Relaxed structures from a DFT study of the etch step *Zr + *OH + HF(g) → *Zr-F + H2O(g) (HF turning OH into H2O) on hydroxylated monoclinic ZrO2(-111), with 2.3 terminal OH, 2.3 bridging OH and 2.3 H2O per nm²

They can include metastable forms, forms that only their symmetry keeps from distorting, and reference structures, such as a clean host or a free molecule. Many lattices were held, and may come from another functional. Learned potentials proposed many of the starting structures, and made any amorphous part.

A slab (24 H, 84 O and 36 Zr atoms), relaxed in r2SCAN+rVV10 with the first 54 atoms held:
144
Lattice="11.9703 0 0 -4.9808 11.1149 0 0 0 25" pbc="T T F"
H 5.86 0.413 6.001
H 0.212 4.119 6
H 6.529 7.819 6
H 2.756 1.686 6.136
H 9.077 5.382 6.142
H 3.428 9.094 6.138
O 3.111 2.58 6.241
H 2.304 3.185 6.204
O -2.541 6.278 6.242
H 8.622 6.88 6.203
O 3.781 9.988 6.242
H 2.974 10.592 6.203
O 6.649 0.411 6.551
O 0.999 4.117 6.552
O 7.317 7.815 6.551
H 7.423 2.475 6.791
H 1.771 6.178 6.792
H -3.879 9.885 6.791
O 7.936 3.178 7.227
O 2.284 6.882 7.227
O -3.366 10.587 7.227
O 10.723 0.509 7.805
O 5.073 4.215 7.805
O -0.578 7.92 7.805
O 4.259 0.51 7.94
O -1.391 4.214 7.941
O 4.928 7.92 7.941
Zr 9.599 2.321 8.351
Zr 3.822 2.596 8.441
Zr 3.948 6.026 8.35
Zr -1.828 6.301 8.441
Zr -1.702 9.731 8.35
Zr 4.492 10.006 8.441
O 8.315 0.715 8.514
O 2.665 4.42 8.515
O -2.986 8.125 8.513
Zr 6.312 0.16 8.611
O 1.773 2 8.566
Zr 0.662 3.865 8.612
O 8.094 5.705 8.568
Zr 6.982 7.569 8.611
O 2.442 9.41 8.565
Zr 0.514 0.441 8.912
Zr 6.833 4.146 8.912
Zr 1.183 7.851 8.912
O 5.869 2.146 9.228
O 0.219 5.851 9.228
O 6.539 9.556 9.228
O -0.573 2.288 9.497
O 5.747 5.994 9.497
O 0.096 9.698 9.497
O 8.567 3.174 9.825
O 2.917 6.88 9.825
O -2.733 10.584 9.825
O 3.772 2.893 10.496
O -1.879 6.599 10.496
O 4.441 10.303 10.495
O 6.674 0.198 10.88
O 1.024 3.903 10.88
O 7.343 7.609 10.88
O 0.223 0.334 11.049
O 6.543 4.039 11.049
O 0.891 7.743 11.049
Zr 5.519 2.043 11.403
Zr -0.135 5.748 11.402
Zr 6.186 9.453 11.403
O 4.25 0.457 11.662
Zr -0.255 2.344 11.661
O -1.401 4.161 11.662
Zr 6.064 6.051 11.661
O 4.918 7.867 11.662
Zr 0.413 9.754 11.662
O 9.736 1.735 11.84
Zr 8.59 3.555 11.848
O 4.085 5.441 11.839
Zr 2.935 7.26 11.848
O -1.565 9.146 11.84
Zr -2.711 10.966 11.847
Zr 8.47 0.148 12.082
Zr 2.822 3.854 12.08
Zr -2.83 7.559 12.081
O 1.787 1.858 12.452
O 8.108 5.564 12.451
O 2.456 9.269 12.452
O 7.311 1.996 12.615
O 1.659 5.701 12.615
O -3.99 9.406 12.615
O 4.57 3.004 12.988
O -1.082 6.71 12.989
O 5.238 10.416 12.989
O -0.252 2.692 13.693
O 6.069 6.398 13.693
O 0.417 10.103 13.694
O 8.91 3.608 14.005
O 3.258 7.313 14.006
O -2.392 11.017 14.006
O 8.115 0.042 14.243
O 2.467 3.746 14.242
O -3.184 7.451 14.242
Zr 1.499 1.75 14.594
Zr 7.821 5.456 14.593
Zr 2.168 9.161 14.596
O 0.246 0.185 14.949
Zr 7.67 2.023 14.871
O 6.568 3.89 14.948
Zr 2.02 5.726 14.87
Zr -3.633 9.432 14.87
O 5.661 1.468 14.956
Zr 4.514 3.299 15.038
O 0.011 5.173 14.955
Zr -1.138 7.003 15.039
O 0.916 7.595 14.951
O 6.331 8.879 14.953
Zr 5.183 10.711 15.039
Zr -1.273 3.577 15.167
Zr 5.048 7.283 15.166
Zr -0.606 10.987 15.168
O 9.717 1.677 15.56
O 4.067 5.382 15.558
O -1.585 9.087 15.561
O 3.261 1.685 15.697
O -2.389 5.39 15.698
O 3.932 9.096 15.697
O 0.404 2.732 16.275
O 6.724 6.438 16.274
O 1.071 10.143 16.276
H 0.917 3.447 16.699
H 7.237 7.154 16.697
H 1.584 10.859 16.698
O 7.316 1.728 16.931
O 1.663 5.426 16.929
O -3.988 9.132 16.929
O 5.215 3.293 17.25
O 5.887 10.701 17.25
H 6.017 2.681 17.284
H 0.367 6.379 17.284
O -0.434 6.993 17.251
H 6.687 10.086 17.283
H 11.234 0.477 17.358
H 5.58 4.184 17.359
H -0.07 7.884 17.361
H 8.106 1.718 17.482
H 2.454 5.419 17.479
H -3.197 9.125 17.478

A slab (1 F, 25 H, 84 O and 36 Zr atoms), relaxed in r2SCAN+rVV10 with the first 54 atoms held:
146
Lattice="11.9703 0 0 -4.9808 11.1149 0 0 0 25" pbc="T T F"
H 5.86 0.413 6.001
H 0.212 4.119 6
H 6.529 7.819 6
H 2.756 1.686 6.136
H 9.077 5.382 6.142
H 3.428 9.094 6.138
O 3.111 2.58 6.241
H 2.304 3.185 6.204
O -2.541 6.278 6.242
H 8.622 6.88 6.203
O 3.781 9.988 6.242
H 2.974 10.592 6.203
O 6.649 0.411 6.551
O 0.999 4.117 6.552
O 7.317 7.815 6.551
H 7.423 2.475 6.791
H 1.771 6.178 6.792
H -3.879 9.885 6.791
O 7.936 3.178 7.227
O 2.284 6.882 7.227
O -3.366 10.587 7.227
O 10.723 0.509 7.805
O 5.073 4.215 7.805
O -0.578 7.92 7.805
O 4.259 0.51 7.94
O -1.391 4.214 7.941
O 4.928 7.92 7.941
Zr 9.599 2.321 8.351
Zr 3.822 2.596 8.441
Zr 3.948 6.026 8.35
Zr -1.828 6.301 8.441
Zr -1.702 9.731 8.35
Zr 4.492 10.006 8.441
O 8.315 0.715 8.514
O 2.665 4.42 8.515
O -2.986 8.125 8.513
Zr 6.312 0.16 8.611
O 1.773 2 8.566
Zr 0.662 3.865 8.612
O 8.094 5.705 8.568
Zr 6.982 7.569 8.611
O 2.442 9.41 8.565
Zr 0.514 0.441 8.912
Zr 6.833 4.146 8.912
Zr 1.183 7.851 8.912
O 5.869 2.146 9.228
O 0.219 5.851 9.228
O 6.539 9.556 9.228
O -0.573 2.288 9.497
O 5.747 5.994 9.497
O 0.096 9.698 9.497
O 8.567 3.174 9.825
O 2.917 6.88 9.825
O -2.733 10.584 9.825
O 3.768 2.89 10.496
O -1.879 6.586 10.49
O 4.438 10.282 10.501
O 6.672 0.198 10.88
O 1.024 3.898 10.879
O 7.337 7.619 10.894
O 0.224 0.327 11.047
O 0.888 7.739 11.048
O 6.537 4.041 11.053
Zr 5.522 2.051 11.399
Zr -0.126 5.739 11.396
Zr 6.175 9.45 11.402
O 4.248 0.459 11.653
Zr -0.258 2.338 11.662
O -1.391 4.154 11.68
Zr 6.056 6.055 11.718
O 4.918 7.867 11.698
Zr 0.41 9.749 11.654
O 9.73 1.73 11.809
Zr 8.589 3.551 11.838
O 4.081 5.438 11.845
O -1.575 9.144 11.831
Zr -2.703 10.979 11.834
Zr 2.939 7.252 11.859
Zr 8.465 0.156 12.079
Zr 2.819 3.845 12.085
Zr -2.825 7.544 12.064
O 8.122 5.558 12.427
O 2.45 9.262 12.446
O 1.778 1.856 12.452
O 7.306 2.006 12.605
O 1.663 5.697 12.611
O -3.994 9.409 12.639
O 4.571 3.006 12.989
O -1.078 6.701 12.97
O 5.27 10.448 12.997
O -0.285 2.612 13.709
O 0.384 10.095 13.681
O 6.082 6.351 13.751
O 8.905 3.593 13.994
O -2.426 11.018 13.985
O 3.258 7.305 14.051
O 8.1 0.062 14.197
O 2.435 3.718 14.235
O -3.171 7.429 14.22
Zr 1.485 1.738 14.612
Zr 7.827 5.424 14.559
Zr 2.142 9.164 14.572
Zr -3.655 9.42 14.778
O 5.655 1.442 14.941
Zr 7.66 2.01 14.873
O 0.014 5.157 14.935
Zr 2.028 5.713 14.865
O 0.891 7.59 14.907
Zr 4.512 3.288 15.038
O 6.582 3.862 15.026
Zr -1.132 6.977 15.013
O 6.338 8.853 14.98
Zr 5.182 10.729 15.037
O 0.276 0.137 15.152
Zr -1.276 3.562 15.177
Zr -0.627 10.985 15.162
Zr 4.999 7.301 15.325
O 4.067 5.298 15.512
O 9.703 1.669 15.563
O -1.655 9.103 15.573
O 3.895 9.192 15.611
O 3.246 1.664 15.681
O -2.367 5.365 15.69
O 0.422 2.769 16.265
O 6.926 6.457 16.261
O 1.034 10.125 16.267
H 0.935 3.473 16.7
H 1.552 10.839 16.691
H 7.606 7.81 16.838
O 7.309 1.638 16.931
O 1.681 5.565 16.931
H 6.668 5.952 17.039
O 8.066 8.702 16.98
O -0.437 7.071 17.227
H 5.998 2.513 17.295
O 5.124 3.029 17.281
H 0.379 6.465 17.264
F 4.771 7.408 17.325
H -0.066 7.967 17.278
H -3.01 8.518 17.302
O 5.541 10.324 17.345
H 8.107 1.615 17.471
H 2.47 5.682 17.473
H 5.128 9.45 17.491
H 6.483 10.186 17.52
H 5.274 3.86 17.742

A slab (1 F, 25 H, 84 O and 36 Zr atoms), relaxed in r2SCAN+rVV10 with the first 54 atoms held:
146
Lattice="11.9703 0 0 -4.9808 11.1149 0 0 0 25" pbc="T T F"
H 5.86 0.413 6.001
H 0.212 4.119 6
H 6.529 7.819 6
H 2.756 1.686 6.136
H 9.077 5.382 6.142
H 3.428 9.094 6.138
O 3.111 2.58 6.241
H 2.304 3.185 6.204
O -2.541 6.278 6.242
H 8.622 6.88 6.203
O 3.781 9.988 6.242
H 2.974 10.592 6.203
O 6.649 0.411 6.551
O 0.999 4.117 6.552
O 7.317 7.815 6.551
H 7.423 2.475 6.791
H 1.771 6.178 6.792
H -3.879 9.885 6.791
O 7.936 3.178 7.227
O 2.284 6.882 7.227
O -3.366 10.587 7.227
O 10.723 0.509 7.805
O 5.073 4.215 7.805
O -0.578 7.92 7.805
O 4.259 0.51 7.94
O -1.391 4.214 7.941
O 4.928 7.92 7.941
Zr 9.599 2.321 8.351
Zr 3.822 2.596 8.441
Zr 3.948 6.026 8.35
Zr -1.828 6.301 8.441
Zr -1.702 9.731 8.35
Zr 4.492 10.006 8.441
O 8.315 0.715 8.514
O 2.665 4.42 8.515
O -2.986 8.125 8.513
Zr 6.312 0.16 8.611
O 1.773 2 8.566
Zr 0.662 3.865 8.612
O 8.094 5.705 8.568
Zr 6.982 7.569 8.611
O 2.442 9.41 8.565
Zr 0.514 0.441 8.912
Zr 6.833 4.146 8.912
Zr 1.183 7.851 8.912
O 5.869 2.146 9.228
O 0.219 5.851 9.228
O 6.539 9.556 9.228
O -0.573 2.288 9.497
O 5.747 5.994 9.497
O 0.096 9.698 9.497
O 8.567 3.174 9.825
O 2.917 6.88 9.825
O -2.733 10.584 9.825
O 3.77 2.885 10.496
O -1.879 6.6 10.5
O 4.44 10.298 10.495
O 6.672 0.195 10.881
O 1.022 3.905 10.881
O 7.345 7.608 10.881
O 0.221 0.331 11.048
O 6.544 4.039 11.05
O 0.892 7.744 11.049
Zr 5.517 2.043 11.403
Zr -0.138 5.752 11.41
Zr 6.188 9.45 11.404
O 4.252 0.457 11.683
Zr -0.255 2.343 11.659
O -1.402 4.163 11.664
Zr 6.067 6.051 11.661
O 4.92 7.866 11.667
Zr 0.412 9.752 11.664
O 9.734 1.733 11.832
Zr 8.591 3.556 11.846
O 4.085 5.44 11.83
Zr 2.937 7.255 11.845
O -1.566 9.149 11.835
Zr -2.716 10.963 11.846
Zr 8.473 0.145 12.077
Zr 2.82 3.855 12.079
Zr -2.825 7.558 12.092
O 1.785 1.856 12.45
O 8.109 5.566 12.454
O 2.458 9.262 12.452
O 7.311 1.991 12.614
O 1.66 5.704 12.617
O -3.99 9.403 12.617
O 4.576 3.018 12.984
O -1.072 6.726 12.999
O 5.239 10.415 12.988
O -0.261 2.683 13.688
O 6.063 6.388 13.695
O 0.419 10.073 13.707
O 8.902 3.597 13.995
O 3.253 7.309 14.006
O -2.401 11.013 14.005
O 8.111 0.03 14.237
O 2.466 3.744 14.231
O -3.181 7.451 14.257
Zr 1.485 1.754 14.594
Zr 7.819 5.449 14.594
Zr 2.183 9.144 14.583
O 0.242 0.182 14.95
O 5.649 1.458 14.921
Zr 7.665 2.015 14.852
O 0.005 5.171 14.927
Zr 2.014 5.718 14.881
Zr -3.637 9.427 14.881
Zr 4.509 3.299 15.032
O 6.571 3.878 14.973
O 0.932 7.598 15.031
O 6.33 8.874 14.954
Zr 5.181 10.709 15.04
Zr -1.132 7.003 15.073
Zr -0.63 10.993 15.145
Zr -1.278 3.576 15.163
Zr 5.049 7.276 15.171
O 9.702 1.674 15.556
O 4.068 5.378 15.557
O -1.572 9.096 15.57
O 3.256 1.687 15.685
O -2.397 5.371 15.68
O 3.933 9.09 15.694
O 0.399 2.74 16.261
O 6.725 6.435 16.274
O 1.113 10.227 16.309
H 1.612 11.021 16.63
H 0.914 3.472 16.67
H 7.238 7.143 16.707
O 7.279 1.597 16.9
O 1.655 5.26 16.902
O -3.986 9.136 16.935
O 5.201 3.239 17.25
O 5.875 10.689 17.249
H 5.978 2.602 17.282
H 0.251 6.176 17.288
O -0.544 6.777 17.256
H 6.678 10.077 17.287
H 11.215 0.463 17.385
H 5.59 4.114 17.392
H 8.059 1.568 17.465
H 2.429 5.258 17.475
H -3.202 9.142 17.495
H 0.742 9.481 17.472
H -0.238 7.614 17.678
F 0.418 8.984 18.279

A slab (1 F, 25 H, 84 O and 36 Zr atoms), relaxed in r2SCAN+rVV10 with the first 54 atoms held:
146
Lattice="11.9703 0 0 -4.9808 11.1149 0 0 0 25" pbc="T T F"
H 5.86 0.413 6.001
H 0.212 4.119 6
H 6.529 7.819 6
H 2.756 1.686 6.136
H 9.077 5.382 6.142
H 3.428 9.094 6.138
O 3.111 2.58 6.241
H 2.304 3.185 6.204
O -2.541 6.278 6.242
H 8.622 6.88 6.203
O 3.781 9.988 6.242
H 2.974 10.592 6.203
O 6.649 0.411 6.551
O 0.999 4.117 6.552
O 7.317 7.815 6.551
H 7.423 2.475 6.791
H 1.771 6.178 6.792
H -3.879 9.885 6.791
O 7.936 3.178 7.227
O 2.284 6.882 7.227
O -3.366 10.587 7.227
O 10.723 0.509 7.805
O 5.073 4.215 7.805
O -0.578 7.92 7.805
O 4.259 0.51 7.94
O -1.391 4.214 7.941
O 4.928 7.92 7.941
Zr 9.599 2.321 8.351
Zr 3.822 2.596 8.441
Zr 3.948 6.026 8.35
Zr -1.828 6.301 8.441
Zr -1.702 9.731 8.35
Zr 4.492 10.006 8.441
O 8.315 0.715 8.514
O 2.665 4.42 8.515
O -2.986 8.125 8.513
Zr 6.312 0.16 8.611
O 1.773 2 8.566
Zr 0.662 3.865 8.612
O 8.094 5.705 8.568
Zr 6.982 7.569 8.611
O 2.442 9.41 8.565
Zr 0.514 0.441 8.912
Zr 6.833 4.146 8.912
Zr 1.183 7.851 8.912
O 5.869 2.146 9.228
O 0.219 5.851 9.228
O 6.539 9.556 9.228
O -0.573 2.288 9.497
O 5.747 5.994 9.497
O 0.096 9.698 9.497
O 8.567 3.174 9.825
O 2.917 6.88 9.825
O -2.733 10.584 9.825
O 3.775 2.909 10.495
O -1.87 6.62 10.495
O 4.448 10.316 10.49
O 6.677 0.203 10.876
O 1.028 3.909 10.877
O 7.35 7.613 10.882
O 0.222 0.337 11.048
O 6.543 4.043 11.051
O 0.889 7.743 11.052
Zr 5.519 2.047 11.397
Zr -0.132 5.749 11.402
Zr 6.19 9.454 11.4
O 4.247 0.458 11.631
O -1.407 4.159 11.616
O 4.916 7.867 11.634
Zr -0.258 2.352 11.655
Zr 6.064 6.059 11.666
Zr 0.417 9.757 11.663
Zr 8.591 3.564 11.847
Zr 2.935 7.264 11.848
Zr -2.707 10.973 11.843
O 9.744 1.738 11.868
O 4.091 5.443 11.859
O -1.552 9.145 11.877
Zr 8.469 0.148 12.074
Zr 2.818 3.861 12.086
Zr -2.826 7.556 12.084
O 1.782 1.868 12.437
O 8.107 5.573 12.446
O 2.459 9.273 12.441
O 7.31 2.002 12.612
O 1.663 5.702 12.617
O -3.979 9.414 12.61
O 4.557 2.985 12.99
O -1.108 6.638 13.002
O 5.22 10.382 12.981
O -0.217 2.786 13.687
O 6.091 6.452 13.696
O 0.445 10.171 13.684
O 8.934 3.634 13.999
O 3.29 7.331 14.006
O -2.358 11.075 14.011
O 8.113 0.051 14.233
O 2.47 3.755 14.267
O -3.175 7.47 14.252
Zr 1.49 1.765 14.569
Zr 7.839 5.475 14.586
Zr 2.18 9.171 14.586
O 0.233 0.193 14.799
O 0.886 7.623 14.758
Zr 7.685 2.036 14.851
O 6.58 3.903 14.89
Zr 2.054 5.77 14.882
Zr -3.619 9.457 14.86
O 5.655 1.486 14.993
Zr 4.543 3.334 15.028
Zr -1.114 7.026 15.047
O 6.357 8.89 15.012
Zr 5.185 10.727 15.024
O 0.075 5.188 15.131
Zr -1.256 3.602 15.183
Zr 5.059 7.302 15.187
Zr -0.586 11 15.169
O 9.716 1.694 15.508
O 4.121 5.355 15.506
O -1.566 9.109 15.527
O -2.376 5.402 15.698
O 3.945 9.121 15.688
O 3.22 1.71 15.809
O 0.316 2.578 16.272
O 6.732 6.416 16.285
O 1.068 10.112 16.277
H 7.253 7.093 16.748
H 1.594 10.798 16.728
O 7.363 1.764 16.916
H 0.898 2.973 16.949
O 1.979 6.294 16.89
O -3.915 9.362 16.933
H 2.848 2.429 17.098
H 11.282 0.675 17.194
O 5.265 3.27 17.219
H 0.559 6.796 17.233
O -0.373 7.217 17.201
O 5.946 10.884 17.188
H 6.095 2.69 17.25
H -0.201 8.167 17.286
H 6.756 10.285 17.261
H 5.558 4.168 17.425
H 8.154 1.752 17.464
H 2.52 5.791 17.508
H -3.126 9.361 17.484
F 2.453 3.029 17.776

A slab (1 F, 25 H, 84 O and 36 Zr atoms), relaxed in r2SCAN+rVV10 with the first 54 atoms held:
146
Lattice="11.9703 0 0 -4.9808 11.1149 0 0 0 25" pbc="T T F"
H 5.86 0.413 6.001
H 0.212 4.119 6
H 6.529 7.819 6
H 2.756 1.686 6.136
H 9.077 5.382 6.142
H 3.428 9.094 6.138
O 3.111 2.58 6.241
H 2.304 3.185 6.204
O -2.541 6.278 6.242
H 8.622 6.88 6.203
O 3.781 9.988 6.242
H 2.974 10.592 6.203
O 6.649 0.411 6.551
O 0.999 4.117 6.552
O 7.317 7.815 6.551
H 7.423 2.475 6.791
H 1.771 6.178 6.792
H -3.879 9.885 6.791
O 7.936 3.178 7.227
O 2.284 6.882 7.227
O -3.366 10.587 7.227
O 10.723 0.509 7.805
O 5.073 4.215 7.805
O -0.578 7.92 7.805
O 4.259 0.51 7.94
O -1.391 4.214 7.941
O 4.928 7.92 7.941
Zr 9.599 2.321 8.351
Zr 3.822 2.596 8.441
Zr 3.948 6.026 8.35
Zr -1.828 6.301 8.441
Zr -1.702 9.731 8.35
Zr 4.492 10.006 8.441
O 8.315 0.715 8.514
O 2.665 4.42 8.515
O -2.986 8.125 8.513
Zr 6.312 0.16 8.611
O 1.773 2 8.566
Zr 0.662 3.865 8.612
O 8.094 5.705 8.568
Zr 6.982 7.569 8.611
O 2.442 9.41 8.565
Zr 0.514 0.441 8.912
Zr 6.833 4.146 8.912
Zr 1.183 7.851 8.912
O 5.869 2.146 9.228
O 0.219 5.851 9.228
O 6.539 9.556 9.228
O -0.573 2.288 9.497
O 5.747 5.994 9.497
O 0.096 9.698 9.497
O 8.567 3.174 9.825
O 2.917 6.88 9.825
O -2.733 10.584 9.825
O 3.772 2.891 10.496
O -1.881 6.596 10.497
O 4.44 10.297 10.495
O 6.674 0.197 10.882
O 1.023 3.903 10.88
O 7.342 7.608 10.881
O 0.223 0.332 11.048
O 6.543 4.04 11.049
O 0.891 7.743 11.049
Zr 5.517 2.045 11.404
Zr -0.135 5.748 11.406
Zr 6.187 9.451 11.402
O 4.254 0.457 11.673
Zr -0.253 2.341 11.657
O -1.399 4.162 11.671
Zr 6.065 6.051 11.665
O 4.919 7.867 11.675
Zr 0.413 9.753 11.664
O 9.733 1.737 11.83
Zr 8.59 3.558 11.846
O 4.085 5.44 11.833
Zr 2.936 7.254 11.847
O -1.565 9.147 11.835
Zr -2.71 10.966 11.847
Zr 8.472 0.149 12.077
Zr 2.82 3.854 12.083
Zr -2.828 7.557 12.084
O 1.789 1.858 12.449
O 8.105 5.566 12.455
O 2.458 9.262 12.453
O 7.312 1.999 12.615
O 1.66 5.702 12.614
O -3.988 9.404 12.615
O 4.575 3.015 12.989
O -1.077 6.723 12.989
O 5.245 10.423 12.984
O -0.259 2.662 13.688
O 6.059 6.384 13.701
O 0.417 10.08 13.704
O 8.905 3.61 14.003
O 3.241 7.305 14.013
O -2.392 11.019 14.003
O 8.111 0.036 14.231
O 2.464 3.742 14.24
O -3.182 7.443 14.245
Zr 1.498 1.748 14.595
Zr 7.817 5.455 14.6
Zr 2.178 9.149 14.585
O 5.655 1.458 14.937
Zr 7.665 2.016 14.86
O 0.001 5.159 14.898
Zr 2.009 5.721 14.888
O 6.333 8.871 14.944
Zr -3.635 9.427 14.869
O 0.253 0.178 14.963
Zr 4.51 3.297 15.04
O 6.57 3.883 14.973
Zr -1.125 7.015 15.044
O 0.909 7.593 15.015
Zr 5.185 10.71 15.032
Zr -1.274 3.571 15.149
Zr 5.043 7.279 15.176
Zr -0.616 10.981 15.166
O -1.587 9.092 15.546
O 9.707 1.673 15.555
O 4.063 5.376 15.562
O 3.262 1.681 15.695
O -2.396 5.381 15.72
O 3.942 9.104 15.666
O 0.4 2.743 16.267
O 6.727 6.447 16.276
O 1.112 10.184 16.305
H 1.607 10.967 16.643
H 0.919 3.464 16.681
H 7.232 7.177 16.687
O 7.294 1.636 16.911
O 1.622 5.343 16.918
O -3.986 9.092 16.925
O 5.875 10.674 17.248
H 5.994 2.623 17.285
O 5.201 3.243 17.255
H 0.341 6.306 17.288
O -0.565 6.759 17.261
H 6.667 10.052 17.285
H 11.232 0.443 17.376
H 5.566 4.127 17.403
H 1.498 8.996 17.376
H 8.079 1.597 17.468
H 2.376 5.464 17.506
H -3.192 9.103 17.472
H -1.185 6.124 17.637
F 1.908 8.286 17.871

A slab (1 F, 23 H, 83 O and 36 Zr atoms), relaxed in r2SCAN+rVV10 with the first 54 atoms held:
143
Lattice="11.9703 0 0 -4.9808 11.1149 0 0 0 25" pbc="T T F"
H 5.86 0.413 6.001
H 0.212 4.119 6
H 6.529 7.819 6
H 2.756 1.686 6.136
H 9.077 5.382 6.142
H 3.428 9.094 6.138
O 3.111 2.58 6.241
H 2.304 3.185 6.204
O -2.541 6.278 6.242
H 8.622 6.88 6.203
O 3.781 9.988 6.242
H 2.974 10.592 6.203
O 6.649 0.411 6.551
O 0.999 4.117 6.552
O 7.317 7.815 6.551
H 7.423 2.475 6.791
H 1.771 6.178 6.792
H -3.879 9.885 6.791
O 7.936 3.178 7.227
O 2.284 6.882 7.227
O -3.366 10.587 7.227
O 10.723 0.509 7.805
O 5.073 4.215 7.805
O -0.578 7.92 7.805
O 4.259 0.51 7.94
O -1.391 4.214 7.941
O 4.928 7.92 7.941
Zr 9.599 2.321 8.351
Zr 3.822 2.596 8.441
Zr 3.948 6.026 8.35
Zr -1.828 6.301 8.441
Zr -1.702 9.731 8.35
Zr 4.492 10.006 8.441
O 8.315 0.715 8.514
O 2.665 4.42 8.515
O -2.986 8.125 8.513
Zr 6.312 0.16 8.611
O 1.773 2 8.566
Zr 0.662 3.865 8.612
O 8.094 5.705 8.568
Zr 6.982 7.569 8.611
O 2.442 9.41 8.565
Zr 0.514 0.441 8.912
Zr 6.833 4.146 8.912
Zr 1.183 7.851 8.912
O 5.869 2.146 9.228
O 0.219 5.851 9.228
O 6.539 9.556 9.228
O -0.573 2.288 9.497
O 5.747 5.994 9.497
O 0.096 9.698 9.497
O 8.567 3.174 9.825
O 2.917 6.88 9.825
O -2.733 10.584 9.825
O 3.779 2.909 10.494
O -1.875 6.613 10.495
O 4.444 10.317 10.495
O 6.679 0.2 10.878
O 1.028 3.903 10.882
O 7.347 7.615 10.878
O 0.222 0.336 11.049
O 0.892 7.747 11.049
O 6.542 4.041 11.053
Zr 5.521 2.042 11.402
Zr -0.136 5.75 11.402
Zr 6.186 9.455 11.401
O 4.244 0.453 11.618
O -1.404 4.165 11.644
O 4.912 7.867 11.632
Zr -0.257 2.349 11.666
Zr 6.067 6.055 11.662
Zr 0.411 9.761 11.656
Zr 8.587 3.562 11.848
Zr 2.937 7.26 11.843
Zr -2.712 10.97 11.845
O 9.738 1.74 11.853
O 4.096 5.434 11.873
O -1.558 9.15 11.861
Zr 8.47 0.156 12.086
Zr 2.823 3.845 12.082
Zr -2.831 7.564 12.083
O 8.116 5.575 12.446
O 2.453 9.272 12.447
O 1.783 1.859 12.452
O 7.311 1.998 12.615
O 1.66 5.703 12.613
O -3.988 9.414 12.617
O 4.536 2.922 13.001
O -1.083 6.704 12.988
O 5.227 10.397 12.991
O -0.241 2.728 13.696
O 6.1 6.479 13.676
O 0.445 10.184 13.688
O 8.929 3.623 14.001
O 3.263 7.335 13.99
O -2.358 11.031 14.004
O 2.473 3.757 14.248
O 8.107 0.054 14.256
O -3.168 7.472 14.25
Zr 1.508 1.767 14.593
Zr 7.821 5.464 14.586
Zr 2.187 9.17 14.57
O 6.517 3.922 14.729
O 0.262 0.196 14.914
Zr 7.688 2.063 14.874
Zr 2.021 5.74 14.859
O 0.92 7.608 14.919
Zr -3.62 9.448 14.88
Zr 4.526 3.319 15.046
O 0.016 5.181 14.97
Zr -1.129 7.009 15.036
O 6.352 8.891 14.996
Zr 5.191 10.72 15.038
O 5.718 1.482 15.148
Zr -1.276 3.586 15.181
Zr 5.051 7.305 15.154
Zr -0.606 11.001 15.172
O 9.752 1.642 15.512
O 4.066 5.412 15.532
O -1.56 9.12 15.58
O 3.267 1.691 15.699
O -2.382 5.411 15.682
O 3.927 9.098 15.692
F 1.057 10.062 16.203
O 0.404 2.729 16.283
O 6.699 6.401 16.273
H 0.92 3.438 16.713
H 7.223 7.079 16.738
O 7.652 2.69 16.861
O 1.68 5.467 16.927
O -3.951 9.205 16.943
H 6.218 3.16 17.223
O 5.277 3.557 17.193
H 5.431 4.513 17.244
O -0.43 6.983 17.245
O 5.906 10.734 17.241
H 11.235 0.517 17.348
H 0.388 6.384 17.274
H 6.718 10.132 17.281
H -0.091 7.877 17.393
H 8.259 2.281 17.484
H 2.467 5.468 17.482
H -3.159 9.209 17.49
